Relaxed structures: P63/mmc NiSb(10-10) on Fddd RuAl2(101)

2 cells of NiSb(10-10) on 1 of RuAl2(101), with [0001] along [10-1]; the film is strained by +1.7% and −2.5% in the plane and +0.5% along its normal. The learned potential PET-MAD placed the film on the substrate, for up to three pairs of terminations. DFT then relaxed up to 6 Å on each side of the interface, with the rest of the substrate held and the rest of the film rigid, and the same atoms of each slab alone.

The interface (44 Al, 16 Ni, 22 Ru and 16 Sb atoms), relaxed in r2SCAN+rVV10:
98
Lattice="4.9759 0 0 0 7.9625 0 0 0 50.4" pbc="T T F"
Al 3.57 3.375 7.663
Al 1.078 6.576 7.663
Al 3.672 0.454 7.788
Al 1.185 1.532 7.794
Ru 1.101 4.008 7.995
Ru 3.585 5.936 7.998
Al 4.96 2.662 9.848
Al 2.472 7.287 9.847
Ru 0.026 0.015 9.936
Ru 2.513 1.968 9.942
Al 2.559 4.578 9.908
Al 0.072 5.37 9.907
Al 1.446 0.626 11.953
Al 3.934 1.363 11.955
Al 1.402 3.335 11.953
Ru 3.897 3.982 11.995
Ru 1.408 5.967 11.997
Al 3.888 6.616 11.953
Ru 2.791 0 14.036
Ru 0.303 1.991 14.036
Al 2.791 2.621 14.036
Al 0.303 4.611 14.036
Al 2.791 5.342 14.036
Al 0.303 7.332 14.036
Al 4.169 0.63 16.108
Al 1.681 1.36 16.108
Al 4.169 3.351 16.108
Ru 1.681 3.981 16.108
Ru 4.169 5.972 16.108
Al 1.681 6.602 16.108
Ru 0.572 0 18.179
Ru 3.06 1.991 18.179
Al 0.572 2.621 18.179
Al 3.06 4.611 18.179
Al 0.572 5.342 18.179
Al 3.06 7.332 18.179
Al 1.95 0.63 20.25
Al 4.438 1.36 20.25
Al 1.95 3.351 20.25
Ru 4.438 3.981 20.25
Ru 1.95 5.972 20.25
Al 4.438 6.602 20.25
Ru 3.329 0 22.321
Ru 0.841 1.991 22.321
Al 3.329 2.621 22.321
Al 0.841 4.611 22.321
Al 3.329 5.342 22.321
Al 0.841 7.332 22.321
Al 4.695 0.632 24.385
Al 2.2 1.361 24.399
Al 4.72 3.344 24.41
Ru 2.224 3.972 24.389
Ru 4.705 5.971 24.374
Al 2.216 6.599 24.383
Ru 1.117 0.01 26.441
Al 3.647 7.265 26.435
Ru 3.611 1.956 26.467
Al 1.203 2.695 26.513
Al 3.54 4.57 26.489
Al 1.05 5.374 26.452
Al 2.518 0.427 28.446
Al 0.017 1.506 28.434
Ru 0.081 3.992 28.42
Ru 2.501 5.942 28.388
Al 4.94 6.621 28.663
Al 2.661 3.309 28.785
Sb 1.273 5.042 30.588
Sb 1.293 1.111 30.714
Ni 0.001 3.105 31.61
Ni 2.525 7.016 31.595
Ni 2.522 3.098 31.687
Ni 0.037 7.043 31.661
Sb 3.756 1.07 32.702
Sb 3.762 5.077 32.722
Sb 1.236 3.088 33.903
Sb 1.297 7.037 33.891
Ni 0.029 1.07 34.985
Ni 2.508 1.083 34.979
Ni 2.514 5.049 35.005
Ni 0.025 5.079 35.003
Sb 3.758 3.071 36.121
Sb 3.758 7.052 36.121
Sb 1.27 1.08 37.27
Sb 1.27 5.061 37.27
Ni 0.032 3.071 38.387
Ni 2.507 3.069 38.386
Ni 0.032 7.052 38.387
Ni 2.507 7.05 38.386
Sb 3.759 1.079 39.458
Sb 3.759 5.061 39.458
Sb 1.272 3.07 40.752
Sb 1.272 7.051 40.752
Ni 0.005 1.08 41.674
Ni 2.535 1.078 41.677
Ni 0.005 5.061 41.674
Ni 2.535 5.06 41.677
Sb 3.76 3.07 42.82
Sb 3.76 7.051 42.82

The slab of Fddd RuAl2(101) alone (44 Al and 22 Ru atoms), relaxed in r2SCAN+rVV10:
66
Lattice="4.9759 0 0 0 7.9625 0 0 0 34.56" pbc="T T F"
Al 3.57 3.375 6.763
Al 1.078 6.576 6.764
Al 3.672 0.454 6.889
Al 1.185 1.532 6.895
Ru 1.101 4.008 7.096
Ru 3.585 5.936 7.099
Al 4.96 2.662 8.949
Al 2.472 7.287 8.947
Ru 0.026 0.015 9.036
Ru 2.513 1.968 9.043
Al 2.559 4.578 9.009
Al 0.072 5.37 9.008
Al 1.446 0.626 11.054
Al 3.934 1.363 11.056
Al 1.402 3.335 11.054
Ru 3.897 3.982 11.096
Ru 1.408 5.967 11.098
Al 3.888 6.616 11.054
Ru 2.791 0 13.137
Ru 0.303 1.991 13.137
Al 2.791 2.621 13.137
Al 0.303 4.611 13.137
Al 2.791 5.342 13.137
Al 0.303 7.332 13.137
Al 4.169 0.63 15.208
Al 1.681 1.36 15.208
Al 4.169 3.351 15.208
Ru 1.681 3.981 15.208
Ru 4.169 5.972 15.208
Al 1.681 6.602 15.208
Ru 0.572 0 17.279
Ru 3.06 1.991 17.279
Al 0.572 2.621 17.279
Al 3.06 4.611 17.279
Al 0.572 5.342 17.279
Al 3.06 7.332 17.279
Al 1.95 0.63 19.351
Al 4.438 1.36 19.351
Al 1.95 3.351 19.351
Ru 4.438 3.981 19.351
Ru 1.95 5.972 19.351
Al 4.438 6.602 19.351
Ru 3.329 0 21.422
Ru 0.841 1.991 21.422
Al 3.329 2.621 21.422
Al 0.841 4.611 21.422
Al 3.329 5.342 21.422
Al 0.841 7.332 21.422
Al 4.688 0.615 23.5
Al 2.2 1.376 23.5
Al 4.728 3.329 23.499
Ru 2.229 3.983 23.483
Ru 4.717 5.971 23.483
Al 2.24 6.625 23.499
Ru 1.138 0.026 25.538
Ru 3.626 1.965 25.538
Al 3.597 4.573 25.547
Al 1.109 5.38 25.547
Al 1.186 2.672 25.609
Al 3.673 7.282 25.609
Ru 0.105 4.023 27.487
Ru 2.592 5.931 27.487
Al 2.472 0.459 27.62
Al 4.96 1.532 27.62
Al 2.607 3.402 27.801
Al 0.118 6.552 27.801

The strained slab of P63/mmc NiSb(10-10) alone (16 Ni and 16 Sb atoms), relaxed in r2SCAN+rVV10:
32
Lattice="4.9759 0 0 0 7.9625 0 0 0 25.6" pbc="T T F"
Sb 1.234 1.048 6.651
Sb 1.234 5.029 6.651
Ni 0.014 3.038 7.804
Ni 2.454 3.038 7.804
Ni 0.014 7.019 7.804
Ni 2.454 7.02 7.804
Sb 3.722 1.048 8.729
Sb 3.722 5.029 8.729
Sb 1.234 3.038 10.038
Sb 1.234 7.02 10.038
Ni 2.482 1.048 11.102
Ni 4.961 1.048 11.101
Ni 2.482 5.029 11.102
Ni 4.961 5.029 11.101
Sb 3.722 3.039 12.224
Sb 3.722 7.02 12.224
Sb 1.234 1.047 13.374
Sb 1.234 5.029 13.374
Ni 2.471 3.037 14.49
Ni 4.971 3.038 14.491
Ni 2.471 7.018 14.49
Ni 4.971 7.02 14.491
Sb 3.722 1.047 15.562
Sb 3.722 5.028 15.562
Sb 1.235 3.037 16.855
Sb 1.235 7.019 16.855
Ni 2.498 1.046 17.78
Ni 4.944 1.048 17.777
Ni 2.498 5.027 17.78
Ni 4.944 5.029 17.777
Sb 3.723 3.037 18.924
Sb 3.723 7.019 18.924
